Relaxed crystal structures

LaAgTiO4 (P4/nmm), relaxed in HSE06:
{"group": "P4/nmm", "origin": 2, "cell": {"a": 3.718, "c": 13.517}, "sites": [["Ag", "2c", 0.25, 0.25, 0.0754], ["La", "2c", 0.25, 0.25, 0.3928], ["Ti", "2c", 0.25, 0.25, 0.7714], ["O", "2c", 0.25, 0.25, 0.5691], ["O", "2c", 0.25, 0.25, 0.9013], ["O", "4f", 0.75, 0.25, 0.2666]]}

NaLa5Te8 (I-4), relaxed in HSE06:
{"group": "I-4", "cell": {"a": 9.654, "c": 9.713}, "sites": [["Na", "2a", 0, 0, 0], ["La", "2c", 0, 0.5, 0.25], ["La", "8g", 0.128, 0.2533, 0.6288], ["Te", "8g", 0.076, 0.3255, 0.954], ["Te", "8g", 0.0762, 0.1778, 0.309]]}

KLa5Te8 (I-4), relaxed in HSE06:
{"group": "I-4", "cell": {"a": 9.758, "c": 9.702}, "sites": [["K", "2a", 0, 0, 0], ["La", "2c", 0, 0.5, 0.25], ["La", "8g", 0.1299, 0.2536, 0.6286], ["Te", "8g", 0.0752, 0.1789, 0.3095], ["Te", "8g", 0.0798, 0.3338, 0.9516]]}

LiLaTiO4 (P4/nmm), relaxed in HSE06:
{"group": "P4/nmm", "origin": 2, "cell": {"a": 3.732, "c": 12.257}, "sites": [["Li", "2a", 0.75, 0.25, 0], ["La", "2c", 0.25, 0.25, 0.3821], ["Ti", "2c", 0.25, 0.25, 0.7952], ["O", "2c", 0.25, 0.25, 0.5764], ["O", "2c", 0.25, 0.25, 0.9393], ["O", "4f", 0.75, 0.25, 0.2441]]}
